Relaxed structures from a DFT study of gaseous AlMe3(thf); name: trimethyl(tetrahydrofuran)aluminium

They can include metastable forms and fragments. An ion may have rearranged or come apart. Learned potentials proposed many of the starting structures.

The neutral form of AlMe3(thf) (1 Al, 7 C, 17 H and 1 O atoms, singlet), relaxed in ωB97X-D3(BJ):
26
pbc="F F F"
Al 1.097 0.951 -0.207
C 2.126 -0.705 -0.566
H 3.179 -0.46 -0.795
H 2.156 -1.4 0.293
H 1.753 -1.277 -1.435
C 1.421 1.836 1.529
H 2.35 2.432 1.49
H 1.542 1.133 2.372
H 0.613 2.54 1.8
C 0.709 2.105 -1.761
H 0.46 1.549 -2.683
H -0.124 2.804 -1.565
H 1.587 2.73 -2.007
C -1.971 -1.575 1.079
C -1.699 -1.9 -0.393
C -1.348 -0.533 -0.963
O -0.698 0.168 0.132
C -0.894 -0.544 1.383
H -2.973 -1.135 1.199
H -1.9 -2.452 1.739
H -2.558 -2.356 -0.906
H -0.838 -2.58 -0.485
H -2.238 0.049 -1.248
H -0.649 -0.563 -1.809
H 0.063 -1.013 1.662
H -1.167 0.197 2.146

The cation of AlMe3(thf) (1 Al, 7 C, 17 H and 1 O atoms, charge +1, doublet), relaxed in ωB97X-D3(BJ):
26
pbc="F F F"
Al 1.285 0.578 -0.043
C 2.362 -0.261 -1.412
H 3.234 0.366 -1.657
H 2.755 -1.229 -1.052
H 1.818 -0.452 -2.351
C 1.639 1.506 1.616
H 2.501 2.184 1.504
H 1.902 0.78 2.406
H 0.793 2.106 1.987
C 0.431 2.38 -1.293
H 0.074 1.817 -2.162
H -0.303 2.768 -0.579
H 1.384 2.912 -1.385
C -2.457 -1.037 0.846
C -1.82 -2.177 0.046
C -0.745 -1.466 -0.756
O -0.303 -0.375 0.139
C -1.26 -0.194 1.252
H -3.145 -0.453 0.215
H -3.017 -1.388 1.724
H -2.535 -2.695 -0.608
H -1.368 -2.923 0.718
H -1.134 -0.997 -1.671
H 0.137 -2.074 -0.992
H -0.765 -0.556 2.164
H -1.463 0.881 1.342

The neutral form of AlMe2(thf) (1 Al, 6 C, 14 H and 1 O atoms, doublet), relaxed in ωB97X-D3(BJ):
22
pbc="F F F"
Al -1.458 0.89 -0.649
C -0.936 2.743 -0.174
H -1.638 3.464 -0.627
H 0.069 2.981 -0.57
H -0.928 2.951 0.909
C -1.249 0.368 -2.551
H -1.969 0.925 -3.176
H -1.423 -0.703 -2.75
H -0.239 0.623 -2.924
C 1.352 -1.966 0.761
C 0.847 -1.251 2.017
C 0.498 0.136 1.491
O 0.123 -0.076 0.103
C 0.409 -1.437 -0.309
H 2.391 -1.672 0.538
H 1.315 -3.062 0.839
H -0.056 -1.749 2.404
H 1.591 -1.211 2.826
H -0.351 0.609 2.003
H 1.357 0.825 1.499
H -0.542 -1.993 -0.34
H 0.835 -1.394 -1.32

The cation of AlMe2(thf) (1 Al, 6 C, 14 H and 1 O atoms, charge +1, singlet), relaxed in ωB97X-D3(BJ):
22
pbc="F F F"
Al 0.407 -1.641 0.09
C -0.816 -2.547 1.259
H -0.899 -2.054 2.242
H -1.831 -2.585 0.828
H -0.498 -3.587 1.434
C 1.934 -1.989 -1.018
H 2.136 -3.07 -1.081
H 1.795 -1.616 -2.046
H 2.844 -1.51 -0.618
C -1.29 2.14 0.071
C 0.153 2.475 -0.318
C 0.685 1.149 -0.829
O -0.033 0.142 -0.005
C -1.158 0.779 0.729
H -1.731 2.874 0.759
H -1.933 2.077 -0.82
H 0.729 2.811 0.559
H 0.219 3.255 -1.088
H 1.76 0.989 -0.678
H 0.416 0.951 -1.876
H -0.856 0.836 1.784
H -2.03 0.122 0.621

The anion of AlMe2(thf) (1 Al, 6 C, 14 H and 1 O atoms, charge -1, singlet), relaxed in ωB97X-D3(BJ):
22
pbc="F F F"
Al 0.422 0.977 -1.863
C -0.319 2.337 -0.515
H 0.044 3.354 -0.769
H -0.097 2.158 0.553
H -1.424 2.365 -0.621
C -0.093 2.021 -3.542
H 0.472 2.977 -3.556
H -1.169 2.294 -3.517
H 0.105 1.503 -4.498
C 1.074 -2.089 1.121
C 0.808 -0.722 1.79
C -0.723 -0.662 1.875
O -1.159 -2.022 1.901
C -0.333 -2.679 0.941
H 1.574 -1.961 0.148
H 1.696 -2.735 1.762
H 1.258 -0.674 2.795
H 1.203 0.105 1.182
H -1.108 -0.167 2.78
H -1.133 -0.152 0.984
H -0.396 -3.763 1.128
H -0.704 -2.465 -0.079
